Relaxed structures: Fd-3m NdPt2(111) on Fm-3m Cu(111)

3 cells of NdPt2(111) on 13 of Cu(111), with [11-2] along [3-41]; the film is strained by −4.0% and −4.0% in the plane and +4.0% along its normal. The learned potential PET-MAD placed the film on the substrate, for up to three pairs of terminations. DFT then relaxed up to 6 Å on each side of the interface, with the rest of the substrate held and the rest of the film rigid, and the same atoms of each slab alone.

The interface (78 Cu, 18 Nd and 36 Pt atoms), relaxed in r2SCAN+rVV10:
132
Lattice="-2.5239 8.7432 0 -6.3098 -6.5574 0 0 0 40.32" pbc="T T F"
Cu -6.309 -3.648 7.318
Cu -3.785 -3.648 7.318
Cu -7.571 -1.462 7.318
Cu -5.047 -1.462 7.318
Cu -2.523 -1.462 7.318
Cu -6.309 0.724 7.318
Cu -3.785 0.724 7.318
Cu -1.261 0.724 7.318
Cu -7.571 2.909 7.318
Cu -5.047 2.909 7.318
Cu -2.523 2.909 7.318
Cu -3.785 5.095 7.318
Cu -2.523 7.281 7.318
Cu -6.31 -5.106 9.345
Cu -5.048 -2.92 9.345
Cu -6.31 -0.734 9.345
Cu -3.786 -0.734 9.345
Cu -1.262 -0.734 9.345
Cu -7.572 1.452 9.345
Cu -5.048 1.452 9.345
Cu -2.524 1.452 9.345
Cu -6.31 3.638 9.345
Cu -3.786 3.638 9.345
Cu -1.262 3.638 9.345
Cu -5.048 5.823 9.345
Cu -2.524 5.823 9.345
Cu -5.043 -4.369 11.378
Cu -6.305 -2.184 11.378
Cu -3.781 -2.184 11.378
Cu -7.567 0.002 11.378
Cu -5.043 0.002 11.378
Cu -2.519 0.002 11.378
Cu -8.829 2.188 11.378
Cu -6.305 2.188 11.378
Cu -3.781 2.188 11.378
Cu -1.257 2.188 11.378
Cu -5.043 4.374 11.378
Cu -2.519 4.374 11.378
Cu -3.781 6.559 11.378
Cu -6.31 -3.61 13.428
Cu -7.575 -1.442 13.422
Cu -5.051 -1.446 13.435
Cu -2.533 -1.449 13.42
Cu -6.328 0.734 13.431
Cu -3.797 0.738 13.424
Cu -1.265 0.753 13.414
Cu -7.57 2.93 13.441
Cu -5.059 2.931 13.446
Cu -2.535 2.928 13.429
Cu -3.782 5.103 13.431
Cu -2.53 7.302 13.422
Cu -3.794 -3.637 13.45
Cu -6.316 -5.008 15.437
Cu -1.278 -0.671 15.436
Cu -5.038 -2.874 15.52
Cu -6.322 -0.728 15.491
Cu -3.777 -0.713 15.473
Cu -7.582 1.49 15.485
Cu -5.095 1.462 15.453
Cu -2.555 1.473 15.459
Cu -3.801 3.659 15.505
Cu -1.29 3.687 15.469
Cu -5.01 5.84 15.452
Cu -2.496 5.871 15.465
Cu -6.323 3.683 15.556
Cu -6.321 -6.395 17.4
Cu -3.651 6.699 17.447
Cu -3.638 -2.199 17.494
Cu -5.003 -0.098 17.495
Cu -3.885 2.124 17.478
Cu -1.403 2.232 17.468
Cu -6.35 -2.217 17.59
Cu -2.51 0.019 17.608
Cu -7.483 0.051 17.612
Cu -6.332 2.247 17.594
Cu -5.011 4.407 17.627
Cu -2.536 4.465 17.551
Cu -5.046 -4.31 17.654
Pt -6.692 -4.097 19.676
Pt -5.573 0.977 19.661
Pt -4.362 5.94 19.662
Nd -4.715 -1.922 20.095
Nd -8.525 1.632 20.069
Nd -3.403 3.101 20.092
Pt -2.188 -1.262 21.927
Pt -6.598 -0.152 21.942
Pt -4.067 0.584 21.932
Pt -1.529 1.288 21.91
Pt -2.812 5.665 21.913
Pt -5.325 -4.528 21.979
Pt -7.223 -2.714 21.963
Pt -5.969 2.389 21.978
Pt -5.328 4.936 22.01
Nd -4.703 -1.975 23.568
Nd -8.499 1.654 23.552
Nd -3.432 3.111 23.563
Pt -7.663 -1.245 24.226
Pt -2.604 0.205 24.22
Pt -6.399 3.841 24.252
Nd -6.807 -4.167 24.83
Nd -5.55 0.934 24.829
Nd -4.287 6.029 24.832
Pt -4.284 -3.443 26.526
Pt -6.175 -1.621 26.514
Pt -3.648 -0.894 26.523
Pt -1.127 -0.163 26.514
Pt -8.07 0.2 26.526
Pt -3.022 1.657 26.526
Pt -7.434 2.749 26.523
Pt -4.913 3.479 26.514
Pt -2.386 4.206 26.523
Nd -6.808 -4.168 28.246
Nd -5.546 0.932 28.246
Nd -4.285 6.032 28.246
Pt -4.713 -1.985 28.854
Pt -8.499 1.658 28.854
Pt -3.451 3.115 28.854
Nd -7.65 -1.249 29.512
Nd -2.602 0.208 29.512
Nd -6.388 3.851 29.512
Pt -6.228 -5.549 31.255
Pt -5.895 -2.929 31.309
Pt -3.278 -2.497 31.267
Pt -4.966 -0.449 31.255
Pt -7.064 1.146 31.267
Pt -4.633 2.171 31.309
Pt -2.016 2.603 31.267
Pt -3.704 4.651 31.255
Pt -3.371 7.271 31.309
Nd -7.702 -1.219 32.88
Nd -2.654 0.238 32.88
Nd -6.44 3.881 32.88

The strained slab of Fd-3m NdPt2(111) alone (18 Nd and 36 Pt atoms), relaxed in r2SCAN+rVV10:
54
Lattice="-2.5239 8.7432 0 -6.3098 -6.5574 0 0 0 26.88" pbc="T T F"
Pt -6.816 -4.166 6.889
Pt -5.554 0.934 6.889
Pt -4.292 6.034 6.889
Nd -4.711 -1.981 7.245
Nd -8.497 1.662 7.245
Nd -3.449 3.119 7.245
Pt -5.284 -4.436 9.14
Pt -4.022 0.664 9.14
Pt -2.76 5.764 9.14
Pt -7.294 -2.752 9.172
Pt -2.246 -1.295 9.172
Pt -6.487 -0.232 9.175
Pt -1.439 1.226 9.175
Pt -6.032 2.348 9.172
Pt -5.225 4.869 9.175
Nd -4.682 -1.994 10.769
Nd -8.467 1.649 10.769
Nd -3.42 3.106 10.769
Pt -7.642 -1.257 11.429
Pt -2.594 0.2 11.429
Pt -6.38 3.843 11.429
Nd -6.792 -4.176 12.05
Nd -5.53 0.924 12.05
Nd -4.268 6.024 12.05
Pt -4.27 -3.45 13.732
Pt -6.161 -1.627 13.721
Pt -3.634 -0.901 13.729
Pt -1.113 -0.17 13.721
Pt -8.056 0.193 13.732
Pt -3.008 1.651 13.732
Pt -7.42 2.742 13.729
Pt -4.899 3.473 13.721
Pt -2.372 4.199 13.729
Nd -6.795 -4.175 15.452
Nd -5.533 0.925 15.452
Nd -4.271 6.025 15.452
Pt -4.7 -1.992 16.061
Pt -8.486 1.651 16.061
Pt -3.438 3.108 16.061
Nd -7.636 -1.256 16.718
Nd -2.588 0.202 16.718
Nd -6.374 3.845 16.718
Pt -6.214 -5.556 18.461
Pt -5.881 -2.936 18.516
Pt -3.264 -2.504 18.473
Pt -4.952 -0.456 18.461
Pt -7.05 1.139 18.473
Pt -4.619 2.164 18.516
Pt -2.002 2.596 18.473
Pt -3.69 4.645 18.461
Pt -3.357 7.265 18.516
Nd -7.688 -1.226 20.087
Nd -2.64 0.232 20.087
Nd -6.426 3.875 20.087

The interface (78 Cu, 18 Nd and 36 Pt atoms), relaxed in r2SCAN+rVV10:
132
Lattice="-2.5239 8.7432 0 -6.3098 -6.5574 0 0 0 38.4" pbc="T T F"
Cu -6.309 -3.648 6.928
Cu -3.785 -3.648 6.928
Cu -7.571 -1.462 6.928
Cu -5.047 -1.462 6.928
Cu -2.523 -1.462 6.928
Cu -6.309 0.724 6.928
Cu -3.785 0.724 6.928
Cu -1.261 0.724 6.928
Cu -7.571 2.909 6.928
Cu -5.047 2.909 6.928
Cu -2.523 2.909 6.928
Cu -3.785 5.095 6.928
Cu -2.523 7.281 6.928
Cu -6.31 -5.106 8.956
Cu -5.048 -2.92 8.956
Cu -6.31 -0.734 8.956
Cu -3.786 -0.734 8.956
Cu -1.262 -0.734 8.956
Cu -7.572 1.452 8.956
Cu -5.048 1.452 8.956
Cu -2.524 1.452 8.956
Cu -6.31 3.638 8.956
Cu -3.786 3.638 8.956
Cu -1.262 3.638 8.956
Cu -5.048 5.823 8.956
Cu -2.524 5.823 8.956
Cu -5.043 -4.369 10.988
Cu -6.305 -2.184 10.988
Cu -3.781 -2.184 10.988
Cu -7.567 0.002 10.988
Cu -5.043 0.002 10.988
Cu -2.519 0.002 10.988
Cu -8.829 2.188 10.988
Cu -6.305 2.188 10.988
Cu -3.781 2.188 10.988
Cu -1.257 2.188 10.988
Cu -5.043 4.374 10.988
Cu -2.519 4.374 10.988
Cu -3.781 6.559 10.988
Cu -6.311 -3.637 13.043
Cu -3.797 -3.639 13.03
Cu -7.576 -1.457 13.033
Cu -2.515 -1.452 13.03
Cu -5.054 -1.434 13.027
Cu -3.792 0.742 13.046
Cu -1.272 0.751 13.028
Cu -5.036 2.925 13.028
Cu -3.786 5.113 13.045
Cu -6.316 0.755 13.063
Cu -7.587 2.914 13.065
Cu -2.525 2.925 13.06
Cu -2.514 7.292 13.063
Cu -1.255 -0.649 15.047
Cu -6.279 3.624 15.045
Cu -6.353 -5.095 15.111
Cu -5.063 -2.833 15.057
Cu -6.369 -0.709 15.063
Cu -3.747 -0.727 15.063
Cu -5.058 1.52 15.11
Cu -2.558 1.487 15.125
Cu -1.259 3.642 15.115
Cu -3.775 3.69 15.118
Cu -5.099 5.821 15.068
Cu -2.499 5.832 15.101
Cu -7.583 1.484 15.216
Cu -4.979 -4.338 16.891
Cu -5.063 -0.021 16.914
Cu -3.809 6.643 16.896
Cu -6.29 -2.157 17.204
Cu -2.523 0.023 17.216
Cu -1.282 2.185 17.216
Cu -3.778 2.278 17.212
Cu -5.038 4.418 17.212
Cu -2.462 4.39 17.209
Cu -3.779 -2.157 17.304
Cu -7.511 0.037 17.375
Cu -0.013 -0.008 17.375
Cu -6.314 2.259 17.376
Nd -5.75 -4.31 19.418
Nd -4.606 0.686 19.437
Nd -3.405 5.936 19.415
Pt -2.5 2.953 19.503
Pt -7.547 1.499 19.678
Pt -3.761 -2.134 19.832
Nd -6.775 -1.435 20.407
Nd -1.614 0.113 20.428
Nd -5.374 3.626 20.43
Pt -6.072 1.137 22.095
Pt -3.524 1.864 22.092
Pt -1.024 2.608 22.066
Pt -7.956 2.952 22.112
Pt -2.916 4.405 22.078
Pt -4.809 6.245 22.141
Pt -2.274 6.97 22.109
Pt -4.796 -3.234 22.155
Pt -4.178 -0.692 22.161
Nd -6.708 -1.41 23.806
Nd -1.656 0.043 23.814
Nd -5.441 3.687 23.816
Pt -5.881 -4.331 24.418
Pt -4.61 0.786 24.422
Pt -3.333 5.867 24.418
Nd -3.762 -2.141 25.011
Nd -7.547 1.502 25.011
Nd -2.5 2.959 25.011
Pt -6.285 -2.872 26.713
Pt -5.649 -0.323 26.711
Pt -3.128 0.407 26.702
Pt -0.601 1.134 26.711
Pt -5.023 2.228 26.713
Pt -6.914 4.05 26.702
Pt -4.387 4.777 26.711
Pt -1.866 5.508 26.702
Pt -3.761 7.328 26.713
Nd -3.768 -2.143 28.471
Nd -7.553 1.5 28.471
Nd -2.506 2.958 28.471
Pt -6.714 -1.413 29
Pt -1.666 0.045 29
Pt -5.452 3.688 29
Nd -5.87 -4.325 30.028
Nd -4.609 0.775 30.028
Nd -3.347 5.876 30.028
Pt -5.222 -1.778 31.322
Pt -2.721 -1.054 31.326
Pt -7.132 0.061 31.321
Pt -2.084 1.519 31.321
Pt -6.507 2.589 31.326
Pt -3.96 3.322 31.322
Pt -1.459 4.046 31.326
Pt -5.87 5.162 31.321
Pt -2.698 8.422 31.322

The strained slab of Fd-3m NdPt2(111) alone (18 Nd and 36 Pt atoms), relaxed in r2SCAN+rVV10:
54
Lattice="-2.5239 8.7432 0 -6.3098 -6.5574 0 0 0 25.6" pbc="T T F"
Nd -5.854 -4.323 6.823
Nd -4.589 0.775 6.822
Nd -3.326 5.879 6.826
Pt -3.75 -2.132 7.455
Pt -7.539 1.498 7.455
Pt -2.478 2.957 7.455
Nd -6.686 -1.41 8.172
Nd -1.639 0.048 8.173
Nd -5.424 3.69 8.166
Pt -4.802 -3.23 9.786
Pt -4.166 -0.674 9.791
Pt -6.058 1.142 9.784
Pt -3.54 1.871 9.788
Pt -1.012 2.599 9.797
Pt -7.952 2.971 9.779
Pt -2.904 4.428 9.777
Pt -4.796 6.241 9.785
Pt -2.277 6.972 9.798
Nd -6.695 -1.406 11.515
Nd -1.647 0.05 11.516
Nd -5.434 3.694 11.511
Pt -5.85 -4.324 12.114
Pt -4.592 0.78 12.114
Pt -3.331 5.875 12.114
Nd -3.746 -2.138 12.708
Nd -7.532 1.505 12.708
Nd -2.484 2.963 12.708
Pt -6.27 -2.868 14.411
Pt -5.634 -0.32 14.408
Pt -3.113 0.411 14.4
Pt -0.586 1.138 14.408
Pt -5.008 2.232 14.411
Pt -6.899 4.054 14.4
Pt -4.372 4.781 14.408
Pt -1.851 5.511 14.4
Pt -3.746 7.332 14.411
Nd -3.752 -2.139 16.169
Nd -7.538 1.504 16.169
Nd -2.49 2.961 16.169
Pt -6.698 -1.409 16.698
Pt -1.65 0.048 16.698
Pt -5.436 3.691 16.698
Nd -5.855 -4.321 17.726
Nd -4.593 0.779 17.726
Nd -3.331 5.879 17.726
Pt -5.207 -1.774 19.02
Pt -2.705 -1.05 19.024
Pt -7.117 0.065 19.019
Pt -2.069 1.522 19.019
Pt -6.491 2.593 19.024
Pt -3.945 3.326 19.02
Pt -1.443 4.05 19.024
Pt -5.855 5.165 19.019
Pt -2.683 8.426 19.02

The interface (78 Cu, 18 Nd and 36 Pt atoms), relaxed in r2SCAN+rVV10:
132
Lattice="-2.5239 8.7432 0 -6.3098 -6.5574 0 0 0 40.32" pbc="T T F"
Cu -6.309 -3.648 7.102
Cu -3.785 -3.648 7.102
Cu -7.571 -1.462 7.102
Cu -5.047 -1.462 7.102
Cu -2.523 -1.462 7.102
Cu -6.309 0.724 7.102
Cu -3.785 0.724 7.102
Cu -1.261 0.724 7.102
Cu -7.571 2.909 7.102
Cu -5.047 2.909 7.102
Cu -2.523 2.909 7.102
Cu -3.785 5.095 7.102
Cu -2.523 7.281 7.102
Cu -6.31 -5.106 9.13
Cu -5.048 -2.92 9.13
Cu -6.31 -0.734 9.13
Cu -3.786 -0.734 9.13
Cu -1.262 -0.734 9.13
Cu -7.572 1.452 9.13
Cu -5.048 1.452 9.13
Cu -2.524 1.452 9.13
Cu -6.31 3.638 9.13
Cu -3.786 3.638 9.13
Cu -1.262 3.638 9.13
Cu -5.048 5.823 9.13
Cu -2.524 5.823 9.13
Cu -5.043 -4.369 11.162
Cu -6.305 -2.184 11.162
Cu -3.781 -2.184 11.162
Cu -7.567 0.002 11.162
Cu -5.043 0.002 11.162
Cu -2.519 0.002 11.162
Cu -8.829 2.188 11.162
Cu -6.305 2.188 11.162
Cu -3.781 2.188 11.162
Cu -1.257 2.188 11.162
Cu -5.043 4.374 11.162
Cu -2.519 4.374 11.162
Cu -3.781 6.559 11.162
Cu -6.314 -3.625 13.205
Cu -3.791 -3.629 13.227
Cu -7.58 -1.44 13.225
Cu -5.056 -1.44 13.22
Cu -2.535 -1.445 13.212
Cu -6.313 0.738 13.217
Cu -3.787 0.749 13.219
Cu -1.269 0.745 13.225
Cu -7.576 2.931 13.22
Cu -5.06 2.934 13.215
Cu -2.53 2.925 13.222
Cu -3.785 5.116 13.214
Cu -2.53 7.307 13.215
Cu -6.329 -5.041 15.249
Cu -3.801 -0.679 15.249
Cu -3.813 3.675 15.25
Cu -5.073 -2.878 15.262
Cu -6.339 -0.7 15.282
Cu -1.307 -0.707 15.257
Cu -7.567 1.485 15.251
Cu -5.066 1.504 15.252
Cu -2.53 1.49 15.297
Cu -6.332 3.684 15.29
Cu -1.265 3.667 15.252
Cu -5.042 5.854 15.258
Cu -2.541 5.899 15.267
Cu -3.768 -2.16 17.222
Cu -0.014 0.045 17.169
Cu -2.496 4.433 17.196
Cu -5.047 0.062 17.277
Cu -3.785 2.223 17.312
Cu -5.043 -4.32 17.368
Cu -6.309 -2.139 17.367
Cu -2.517 0.037 17.392
Cu -7.565 0.053 17.401
Cu -6.297 2.235 17.351
Cu -1.256 2.23 17.405
Cu -5.041 4.419 17.358
Cu -3.778 6.602 17.422
Nd -4.417 -1.27 19.813
Nd -8.213 2.372 19.813
Nd -3.168 3.827 19.812
Pt -6.878 -2.005 21.537
Pt -1.833 -0.547 21.535
Pt -6.35 0.592 21.547
Pt -1.304 2.051 21.539
Pt -5.618 3.095 21.541
Pt -5.077 -3.892 21.57
Pt -3.815 1.21 21.575
Pt -5.088 5.694 21.552
Pt -2.552 6.309 21.564
Nd -4.413 -1.288 23.189
Nd -8.196 2.354 23.184
Nd -3.148 3.811 23.185
Pt -7.343 -0.569 23.841
Pt -2.288 0.889 23.841
Pt -6.081 4.533 23.843
Nd -6.504 -3.482 24.458
Nd -5.241 1.619 24.457
Nd -3.98 6.718 24.457
Pt -3.979 -2.753 26.136
Pt -5.87 -0.93 26.125
Pt -3.343 -0.204 26.134
Pt -0.822 0.527 26.125
Pt -7.765 0.89 26.136
Pt -2.717 2.348 26.136
Pt -7.129 3.439 26.134
Pt -4.608 4.17 26.125
Pt -2.081 4.896 26.134
Nd -6.509 -3.48 27.85
Nd -5.247 1.62 27.85
Nd -3.985 6.72 27.85
Pt -4.407 -1.291 28.459
Pt -8.193 2.352 28.459
Pt -3.145 3.809 28.459
Nd -7.35 -0.563 29.199
Nd -2.303 0.895 29.199
Nd -6.088 4.538 29.199
Pt -6.09 -4.937 30.792
Pt -5.452 -2.387 30.786
Pt -2.931 -1.653 30.789
Pt -4.828 0.163 30.792
Pt -6.717 1.99 30.789
Pt -4.19 2.713 30.786
Pt -1.669 3.447 30.789
Pt -3.566 5.263 30.792
Pt -2.928 7.813 30.786
Nd -7.35 -0.558 32.864
Nd -2.302 0.899 32.864
Nd -6.088 4.542 32.864
Pt -6.503 -3.467 33.067
Pt -5.242 1.633 33.067
Pt -3.98 6.734 33.067

The strained slab of Fd-3m NdPt2(111) alone (18 Nd and 36 Pt atoms), relaxed in r2SCAN+rVV10:
54
Lattice="-2.5239 8.7432 0 -6.3098 -6.5574 0 0 0 26.88" pbc="T T F"
Nd -4.427 -1.277 6.936
Nd -8.213 2.366 6.936
Nd -3.165 3.823 6.936
Pt -5.112 -4.026 8.527
Pt -6.761 -1.978 8.52
Pt -1.713 -0.521 8.52
Pt -6.452 0.672 8.518
Pt -3.85 1.074 8.527
Pt -1.404 2.129 8.518
Pt -5.499 3.122 8.52
Pt -5.189 5.772 8.518
Pt -2.588 6.174 8.526
Nd -4.418 -1.278 10.252
Nd -8.204 2.365 10.252
Nd -3.156 3.823 10.252
Pt -7.357 -0.554 10.837
Pt -2.309 0.903 10.837
Pt -6.095 4.546 10.837
Nd -6.517 -3.467 11.469
Nd -5.254 1.633 11.469
Nd -3.993 6.733 11.469
Pt -5.885 -0.914 13.141
Pt -3.358 -0.188 13.149
Pt -0.837 0.543 13.141
Pt -7.144 3.455 13.149
Pt -4.622 4.186 13.141
Pt -2.096 4.912 13.149
Pt -3.994 -2.737 13.152
Pt -7.78 0.906 13.152
Pt -2.732 2.364 13.152
Nd -6.523 -3.464 14.866
Nd -5.261 1.636 14.866
Nd -3.999 6.736 14.866
Pt -4.421 -1.275 15.474
Pt -8.207 2.368 15.474
Pt -3.159 3.825 15.474
Nd -7.365 -0.547 16.214
Nd -2.317 0.911 16.214
Nd -6.103 4.554 16.214
Pt -6.105 -4.921 17.807
Pt -5.466 -2.371 17.802
Pt -2.946 -1.637 17.805
Pt -4.843 0.179 17.807
Pt -6.732 2.006 17.805
Pt -4.204 2.729 17.802
Pt -1.684 3.463 17.805
Pt -3.581 5.279 17.807
Pt -2.942 7.829 17.802
Nd -7.364 -0.542 19.879
Nd -2.317 0.915 19.879
Nd -6.103 4.558 19.879
Pt -6.518 -3.451 20.082
Pt -5.256 1.649 20.082
Pt -3.994 6.75 20.082
